Relaxed crystal structures

LaCoNi4H6 (P3m1), relaxed in r2SCAN:
{"group": "P3m1", "cell": {"a": 5.338, "c": 4.251}, "sites": [["La", "1a", 0, 0, 0], ["Co", "1b", "1/3", "2/3", 0.163], ["Ni", "1c", "2/3", "1/3", 0.1192], ["Ni", "3d", 0.5127, 0.4873, 0.6023], ["H", "3d", 0.1826, 0.8174, 0.4548], ["H", "3d", 0.4999, 0.5001, -0.0144]]}

LaCo5H3 (Amm2), relaxed in r2SCAN:
{"group": "Amm2", "cell": {"a": 3.948, "b": 5.451, "c": 9.037}, "sites": [["La", "2a", 0, 0, 0], ["Co", "2a", 0, 0, 0.3714], ["Co", "2a", 0, 0, 0.6463], ["Co", "2b", 0.5, 0, 0.5039], ["Co", "4e", 0.5, 0.2544, 0.2515], ["H", "4d", 0, 0.2462, 0.2544], ["H", "2b", 0.5, 0, 0.1412]]}

LaMgCo4 (P63mc), relaxed in r2SCAN:
{"group": "P6_3mc", "cell": {"a": 4.988, "c": 8.645}, "sites": [["La", "2b", "1/3", "2/3", 0.0625], ["Mg", "2b", "1/3", "2/3", 0.428], ["Co", "2a", 0, 0, 0], ["Co", "6c", 0.8364, 0.1636, 0.2538]]}

NaLaCo2O6 (I222), relaxed in r2SCAN:
{"group": "I222", "cell": {"a": 5.186, "b": 5.218, "c": 7.828}, "sites": [["Na", "2a", 0, 0, 0], ["La", "2c", 0, 0, 0.5], ["Co", "4j", 0, 0.5, 0.2507], ["O", "2b", 0.5, 0, 0], ["O", "2d", 0, 0.5, 0], ["O", "8k", 0.2204, 0.2065, 0.2467]]}

La2Co14Zn3 (R3m), relaxed in r2SCAN:
{"group": "R3m", "cell": {"a": 8.56, "c": 12.255}, "sites": [["La", "3a", 0, 0, 0.344], ["La", "3a", 0, 0, 0.6568], ["Co", "3a", 0, 0, 0.0933], ["Co", "3a", 0, 0, 0.908], ["Co", "9b", 0.4993, 0.5007, 0.4992], ["Co", "18c", 0.2796, 0.0034, -0.0017], ["Co", "9b", 0.513, 0.487, 0.1476], ["Zn", "9b", 0.4977, 0.5023, 0.8448]]}

La2Fe2Co12Zn3 (R3m), relaxed in r2SCAN:
{"group": "R3m", "cell": {"a": 8.597, "c": 12.264}, "sites": [["La", "3a", 0, 0, 0.344], ["La", "3a", 0, 0, 0.6511], ["Fe", "3a", 0, 0, 0.0897], ["Fe", "3a", 0, 0, 0.9008], ["Co", "9b", 0.4988, 0.5012, 0.4972], ["Co", "18c", 0.2822, 0.006, -0.0045], ["Co", "9b", 0.5122, 0.4878, 0.1416], ["Zn", "9b", 0.4968, 0.5032, 0.8425]]}

La2Fe5Co9Zn3 (R3m), relaxed in r2SCAN:
{"group": "R3m", "cell": {"a": 8.63, "c": 12.386}, "sites": [["La", "3a", 0, 0, 0.344], ["La", "3a", 0, 0, 0.6526], ["Fe", "3a", 0, 0, 0.0876], ["Fe", "3a", 0, 0, 0.8979], ["Fe", "9b", 0.4992, 0.5008, 0.4929], ["Co", "18c", 0.2785, 0.0025, -0.0053], ["Co", "9b", 0.5116, 0.4884, 0.148], ["Zn", "9b", 0.4976, 0.5024, 0.8422]]}

La2Fe2Co12Cu3 (R3m), relaxed in r2SCAN:
{"group": "R3m", "cell": {"a": 8.552, "c": 12.074}, "sites": [["La", "3a", 0, 0, 0.344], ["La", "3a", 0, 0, 0.6443], ["Fe", "3a", 0, 0, 0.0919], ["Fe", "3a", 0, 0, 0.8982], ["Co", "9b", 0.4998, 0.5002, 0.4981], ["Co", "18c", 0.2822, 0.0043, -0.0034], ["Co", "9b", 0.5117, 0.4883, 0.1389], ["Cu", "9b", 0.4966, 0.5034, 0.8447]]}

La2Fe2Co12Pt3 (R3m), relaxed in r2SCAN:
{"group": "R3m", "cell": {"a": 8.722, "c": 12.129}, "sites": [["La", "3a", 0, 0, 0.344], ["La", "3a", 0, 0, 0.6407], ["Fe", "3a", 0, 0, 0.0851], ["Fe", "3a", 0, 0, 0.8904], ["Co", "9b", 0.4977, 0.5023, 0.4887], ["Co", "18c", 0.2728, 0.0011, -0.0099], ["Co", "9b", 0.5131, 0.4869, 0.1347], ["Pt", "9b", 0.4975, 0.5025, 0.847]]}

La2Fe2Co12Zn3 (R32), relaxed in r2SCAN:
{"group": "R32", "cell": {"a": 8.482, "c": 12.578}, "sites": [["La", "6c", 0, 0, 0.3454], ["Fe", "6c", 0, 0, 0.0965], ["Co", "9e", 0.5035, 0, 0.5], ["Zn", "9d", 0.2914, 0, 0], ["Co", "9d", 0.7142, 0, 0], ["Co", "18f", 0.502, 0.4963, 0.1618]]}

La2Fe2Co12Zn3 (Cm), relaxed in r2SCAN:
{"group": "Cm", "cell": {"a": 9.523, "b": 8.55, "c": 6.525, "beta": 98.87}, "sites": [["La", "2a", 0, 0, 0], ["La", "2a", 0.3033, 0, 0.6876], ["Fe", "2a", 0.5549, 0, 0.4325], ["Fe", "2a", 0.7395, 0, 0.2342], ["Co", "2a", 0.3159, 0, 0.1931], ["Co", "2a", 0.6508, 0, 0.8434], ["Co", "4b", 0.0044, 0.3581, 0.0533], ["Co", "4b", 0.1483, 0.2244, 0.3313], ["Co", "4b", 0.2536, 0.2646, 0.9943], ["Co", "4b", 0.2871, 0.3632, 0.6167], ["Co", "4b", 0.3934, 0.2456, 0.334], ["Zn", "2a", 0.9907, 0, 0.4731], ["Zn", "4b", 0.0483, 0.256, 0.6799]]}
